Relaxed surfaces of SrBi3Fe3TiO12 (R3)

Miller indices refer to the conventional cell with roughly a = 5.6 Å, c = 28.0 Å. A slab's termination, or an adsorbate's site, needn't be the most stable one. Unless it was free, the lattice is the bulk crystal's, which may come from another functional.

A (10-14) slab (18 Bi, 18 Fe, 72 O, 6 Sr and 6 Ti atoms), relaxed in r2SCAN+U with the first 40 atoms held:
120
Lattice="5.5827 0 0 0 22.4909 0 0 0 25.5545" pbc="T T F"
O 4.408 0.981 11.716
Ti 2.791 5.594 11.746
O 4.363 6.588 11.662
O 3.929 9.362 11.719
O 4.408 12.227 11.716
Ti 2.791 16.84 11.746
O 4.363 17.833 11.662
O 3.929 20.608 11.719
Fe 0 2.729 11.784
O 3.953 3.807 11.781
Fe 0 8.274 11.838
Fe 2.791 11.118 11.815
Fe 0 13.974 11.784
O 3.953 15.052 11.781
Fe 0 19.52 11.838
Fe 2.791 22.364 11.815
O 1.503 1.308 12.182
O 1.348 4.087 12.181
O 1.572 6.938 12.162
O 1.283 9.731 12.246
O 1.503 12.553 12.182
O 1.348 15.333 12.181
O 1.572 18.184 12.162
O 1.283 20.976 12.246
Bi 0 0.211 13.546
Bi 2.791 3.023 13.545
Bi 0 11.456 13.546
Bi 2.791 14.268 13.545
Bi 2.791 8.634 13.554
Bi 2.791 19.879 13.554
Sr 0 5.554 13.741
Sr 0 16.799 13.741
O 5.254 2.474 13.849
O 3.074 5.24 13.83
O 5.254 13.719 13.849
O 3.074 16.486 13.83
O 5.23 8.149 13.893
O 3.163 10.86 13.86
O 5.23 19.394 13.893
O 3.163 22.106 13.86
O 1.477 3.892 7.74
O 1.477 15.137 7.74
O 1.122 1.098 7.834
O 1.192 6.666 7.824
O 1.621 9.524 7.835
O 1.122 12.343 7.834
O 1.192 17.911 7.825
O 1.621 20.77 7.835
Ti 0.049 2.859 8.019
O 4.272 4.146 8.04
Fe 2.708 5.46 8.015
Fe 0.148 8.323 7.967
Fe 2.644 11.202 7.956
Ti 0.049 14.104 8.019
O 4.272 15.391 8.04
Fe 2.708 16.705 8.015
Fe 0.148 19.569 7.967
Fe 2.644 22.448 7.956
O 4.083 1.277 8.153
O 4.071 6.944 8.23
O 4.327 9.732 8.198
O 4.083 12.522 8.153
O 4.071 18.189 8.23
O 4.327 20.978 8.198
Bi 5.431 0.103 9.416
Bi 5.431 11.349 9.416
Bi 5.517 5.843 9.534
Bi 5.517 17.088 9.534
Bi 2.888 8.627 9.564
Bi 2.888 19.872 9.564
O 0.213 2.622 9.827
Sr 2.791 2.733 9.833
O 0.213 13.867 9.827
Sr 2.791 13.978 9.833
O 2.458 5.332 9.912
O 0.318 8.088 9.896
O 2.556 10.973 9.875
O 2.458 16.578 9.912
O 0.318 19.333 9.896
O 2.556 22.218 9.875
O 1.652 9.271 15.539
O 1.652 20.517 15.539
O 1.009 0.788 15.637
O 1.009 12.033 15.637
O 1.75 3.633 15.657
O 1.105 6.492 15.703
O 1.75 14.878 15.657
O 1.105 17.738 15.703
Fe 5.527 2.663 15.808
Fe 2.862 5.546 15.782
Ti 0.009 8.4 15.751
Fe 2.848 11.124 15.832
Fe 5.527 13.908 15.808
Fe 2.862 16.791 15.782
Ti 0.01 19.645 15.751
Fe 2.848 22.369 15.832
O 4.464 4.256 16.119
O 4.073 6.996 16.116
O 4.471 9.848 16.144
O 4.464 15.501 16.119
O 4.073 18.241 16.116
O 4.471 21.094 16.144
O 3.912 1.476 16.171
O 3.912 12.722 16.171
Bi 2.691 3.041 17.509
Bi 0.129 5.87 17.507
Bi 2.691 14.287 17.509
Bi 0.129 17.115 17.507
Bi 0.246 0.186 17.575
Sr 2.797 8.465 17.623
Bi 0.246 11.431 17.575
Sr 2.797 19.711 17.623
O 0.589 2.361 17.741
O 2.312 5.269 17.74
O 0.36 8.036 17.723
O 2.285 10.882 17.728
O 0.589 13.606 17.741
O 2.313 16.515 17.74
O 0.36 19.282 17.723
O 2.285 22.127 17.728

A (10-17) slab (24 Bi, 24 Fe, 96 O, 8 Sr and 8 Ti atoms), relaxed in r2SCAN+U with the first 60 atoms held:
160
Lattice="5.5827 0 0 0 29.132 0 0 0 27.5506" pbc="T T F"
O 5.23 6.703 11.527
O 2.439 21.269 11.527
O 4.295 14.221 11.742
O 1.503 28.787 11.742
Fe 0 12.74 11.779
Fe 2.791 27.306 11.779
Sr 0 4.165 12.087
Sr 2.791 18.731 12.087
O 1.137 11.024 12.164
O 3.929 25.59 12.164
O 3.074 3.887 12.257
O 0.282 18.453 12.257
Bi 2.791 1.676 12.587
Fe 2.791 10.009 12.574
O 4.074 11.522 12.571
Bi 0 16.242 12.587
Fe 0 24.575 12.574
O 1.283 26.088 12.571
O 1.572 8.338 12.863
O 4.363 22.904 12.863
O 5.254 1.23 13.029
O 2.463 15.796 13.029
Ti 0 7.405 13.215
O 4.364 8.812 13.249
Ti 2.791 21.971 13.215
O 1.572 23.378 13.249
Bi 2.791 13.536 13.352
Bi 0 28.102 13.352
O 1.161 5.695 13.734
O 3.953 20.261 13.734
O 0.371 13.048 13.817
O 3.163 27.614 13.817
Fe 2.791 4.658 14.031
O 4.139 6.073 14.043
Fe 0 19.224 14.031
O 1.348 20.639 14.043
Bi 0 10.822 14.127
Bi 2.791 25.388 14.127
O 1.617 2.958 14.44
O 4.408 17.524 14.44
O 2.439 10.448 14.586
O 5.23 25.014 14.586
Fe 0 1.918 14.837
O 4.295 3.399 14.8
Fe 2.791 16.484 14.837
O 1.503 17.965 14.8
Sr 2.791 7.909 15.146
Sr 0 22.475 15.146
O 1.137 0.202 15.222
O 3.929 14.768 15.222
O 0.282 7.631 15.316
O 3.074 22.197 15.316
O 4.074 0.701 15.629
Bi 0 5.42 15.645
Fe 0 13.754 15.633
O 1.283 15.267 15.629
Bi 2.791 19.986 15.645
Fe 2.791 28.32 15.633
O 4.363 12.083 15.921
O 1.572 26.649 15.921
O 0.433 5.618 7.77
O 3.224 20.184 7.77
Bi 0.072 3.678 8.041
O 4.016 10.386 8.008
O 0.847 13.087 7.993
Bi 2.864 18.244 8.041
O 1.225 24.952 8.008
O 3.638 27.653 7.993
Fe 5.479 11.464 8.226
Fe 2.687 26.03 8.226
O 2.111 3.036 8.535
O 4.902 17.602 8.535
Fe 2.887 9.154 8.849
O 1.297 10.33 8.792
Fe 0.095 23.72 8.85
O 4.088 24.896 8.792
Sr 2.683 0.581 8.985
Sr 5.474 15.146 8.985
O 0.275 0.207 9.13
O 3.066 14.773 9.13
O 4.037 7.539 9.19
O 1.246 22.105 9.19
Fe 0.051 6.478 9.42
Bi 2.488 12.729 9.374
Fe 2.843 21.044 9.42
Bi 5.28 27.295 9.374
O 1.39 7.854 9.569
O 4.181 22.42 9.569
O 4.495 4.421 9.733
O 1.704 18.987 9.733
O 5.146 11.893 10.08
O 2.355 26.459 10.08
Ti 2.754 3.699 10.178
Ti 5.545 18.265 10.178
O 1.671 5.141 10.279
O 4.463 19.707 10.279
O 3.919 1.906 10.636
Bi 0.085 9.686 10.611
O 1.128 16.472 10.636
Bi 2.877 24.253 10.611
O 3.173 9.448 10.762
O 0.381 24.014 10.762
Fe 0.007 0.936 10.948
Fe 2.798 15.502 10.948
O 1.343 2.346 10.994
O 4.134 16.912 10.994
Bi 2.852 7.085 11.052
Bi 0.06 21.651 11.052
O 1.613 13.707 11.178
O 4.404 28.273 11.178
O 2.397 5.009 16.099
O 5.189 19.575 16.099
O 1.591 12.634 16.331
O 4.382 27.2 16.331
Bi 2.84 2.572 16.396
Ti 2.787 11.169 16.387
Bi 0.049 17.138 16.396
Ti 5.578 25.735 16.387
O 0.466 2.247 16.81
O 3.908 9.293 16.773
O 3.258 16.813 16.81
O 1.116 23.859 16.773
O 1.358 9.866 16.985
O 4.15 24.432 16.985
Fe 0.078 8.561 17.217
Fe 2.869 23.127 17.217
Bi 2.815 14.549 17.283
Bi 0.023 29.116 17.283
O 5.097 14.242 17.535
O 2.306 28.808 17.535
O 0.796 6.756 17.798
O 3.588 21.322 17.798
Fe 2.482 5.395 17.979
Fe 5.274 19.961 17.979
O 3.156 11.386 18.284
O 0.365 25.952 18.284
O 4.205 4.373 18.415
O 3.536 6.921 18.372
Sr 0.094 11.764 18.407
O 1.413 18.939 18.415
O 0.746 21.487 18.371
Sr 2.886 26.33 18.407
O 4.068 1.609 18.563
Fe 0.043 2.819 18.638
O 1.277 16.175 18.563
Fe 2.834 17.385 18.638
Bi 3.129 9.245 18.814
Bi 0.337 23.811 18.814
O 1.214 4.349 18.927
O 4.006 18.916 18.927
O 5.22 9.178 19.066
O 2.428 23.744 19.066
Ti 2.695 0.504 19.187
Ti 5.486 15.07 19.187
O 1.088 1.413 19.401
Bi 5.23 5.995 19.387
O 3.88 15.979 19.401
Bi 2.439 20.561 19.387
O 0.344 13.638 20.022
O 3.136 28.204 20.021

A (0001) slab (6 Bi, 6 Fe, 24 O, 2 Sr and 2 Ti atoms), relaxed in r2SCAN+U with the first 20 atoms held:
40
Lattice="5.5827 0 0 -2.7914 4.8348 0 0 0 33.1401" pbc="T T F"
Fe 2.791 1.612 12.401
O 4.139 0.508 13.287
O 1.161 0.997 13.287
O 3.074 3.331 13.287
Sr 0 3.223 13.594
Ti 0 0 14.771
O -0.353 1.611 15.634
O 1.572 3.724 15.634
O -1.219 4.335 15.634
Bi 2.791 1.612 16.226
Fe 0 3.223 16.914
O 3.163 0.084 17.874
O 1.283 2.054 17.874
O 3.929 2.697 17.874
Bi 0 0 18.543
Fe 2.791 1.612 19.258
O 1.503 0.488 20.223
O 4.408 1.058 20.223
O 2.463 3.289 20.223
Bi 0 3.223 20.847
Fe 0 0 8.261
O 0.466 1.664 8.723
O -1.583 3.599 8.723
O 1.117 4.406 8.723
Bi 2.791 1.612 9.389
Fe 0 3.223 9.885
O 2.436 0.05 11.016
O 4.321 2.085 11.016
O 1.617 2.7 11.016
Bi 0 0 11.622
Fe 0 0 21.591
O 0.376 1.748 22.504
O -1.466 3.635 22.504
O 1.09 4.287 22.504
Sr 2.791 1.612 23.015
Ti 0 3.223 23.926
O -0.806 1.746 24.825
O 1.682 3.264 24.825
O -0.877 4.659 24.825
Bi 0 0 25.678

A (10-11) slab (18 Bi, 18 Fe, 72 O, 6 Sr and 6 Ti atoms), relaxed in r2SCAN+U with the first 46 atoms held:
120
Lattice="5.5827 0 0 0 18.7084 0 0 0 29.2729" pbc="T T F"
O 0.282 0.525 11.995
Sr 2.791 0.846 12.048
O 3.074 9.879 11.995
Sr 0 10.2 12.048
O 4.074 5.263 12.462
O 1.283 14.617 12.462
Fe 0 6.702 12.66
Fe 2.791 16.057 12.66
O 1.617 7.749 13.039
O 4.408 17.103 13.039
Bi 0 3.716 13.182
Bi 2.791 13.07 13.182
O 2.439 3.133 13.284
O 5.23 12.487 13.284
O 4.295 7.847 13.6
O 1.503 17.201 13.6
Fe 2.791 9.303 13.841
Fe 0 18.657 13.841
O 3.953 0.927 14.294
O 1.161 10.281 14.294
O 0.371 5.603 14.403
Bi 2.791 6.276 14.37
O 3.163 14.957 14.403
Bi 0 15.63 14.37
O 1.348 1.011 14.776
O 4.139 10.365 14.776
Ti 2.791 2.561 15.02
Ti 0 11.915 15.02
O 4.363 3.496 15.364
O 1.572 12.851 15.364
O 2.463 8.197 15.604
Bi 0 8.823 15.561
O 5.254 17.552 15.604
Bi 2.791 18.178 15.561
O 1.572 3.602 15.966
O 4.364 12.956 15.966
Fe 0 4.949 16.238
Fe 2.791 14.303 16.238
O 3.929 5.985 16.591
O 1.137 15.339 16.591
O 3.074 1.357 16.758
Sr 0 1.679 16.81
O 0.282 10.712 16.758
Sr 2.791 11.033 16.81
O 1.283 6.096 17.225
O 4.074 15.45 17.225
O 2.844 4.505 7.02
O 0.053 13.859 7.02
Fe 2.984 5.992 8.072
Fe 0.192 15.347 8.072
O 4.557 6.926 8.281
O 1.766 16.28 8.281
Bi 3.004 2.907 8.365
Bi 0.213 12.261 8.365
O 5.109 2.593 8.622
O 2.317 11.947 8.622
O 1.533 6.946 8.82
O 4.325 16.3 8.82
Fe 5.514 8.358 9.171
Fe 2.723 17.712 9.171
O 1.228 0.112 9.571
O 3.204 4.719 9.631
O 4.019 9.466 9.571
O 0.413 14.073 9.631
Bi 0.154 5.402 9.674
Bi 2.945 14.756 9.674
O 4.104 0.148 9.958
O 1.312 9.502 9.958
Ti 0.037 1.749 10.179
Ti 2.828 11.103 10.178
O 1.607 2.673 10.529
O 4.399 12.027 10.529
O 5.304 7.262 10.806
Bi 2.752 8.063 10.804
O 2.513 16.616 10.806
Bi 5.543 17.417 10.804
O 4.394 2.74 11.239
O 1.603 12.095 11.239
Fe 2.838 4.06 11.515
Fe 0.046 13.414 11.515
O 1.146 5.147 11.747
O 3.938 14.501 11.747
Fe 2.841 7.553 17.463
Fe 0.05 16.907 17.463
O 4.304 8.761 17.678
O 1.513 18.115 17.678
Bi 2.78 4.556 17.864
Bi 5.571 13.91 17.864
O 5.203 3.982 18.087
O 2.412 13.336 18.087
O 1.475 8.656 18.442
O 4.267 18.01 18.442
Fe 2.736 0.756 18.572
Fe 5.528 10.11 18.572
O 1.154 1.811 19.081
O 3.196 6.408 19.073
O 3.945 11.165 19.081
O 0.404 15.762 19.073
O 4.094 1.899 19.468
O 1.302 11.253 19.468
Bi 0.277 7.269 19.66
Bi 3.069 16.623 19.66
Ti 5.429 3.434 19.891
Ti 2.637 12.788 19.891
O 1.463 4.364 20.241
O 4.254 13.718 20.241
Bi 0.066 0.381 20.34
Bi 2.857 9.735 20.34
O 5.174 9.183 20.428
O 2.382 18.537 20.428
Fe 2.734 5.694 20.748
Fe 5.526 15.049 20.748
O 4.161 4.419 20.859
O 1.37 13.773 20.859
O 1.704 7.11 21.286
O 4.495 16.464 21.286
Sr 2.665 2.404 21.357
Sr 5.456 11.758 21.357
O 0.195 2.185 21.499
O 2.986 11.54 21.499
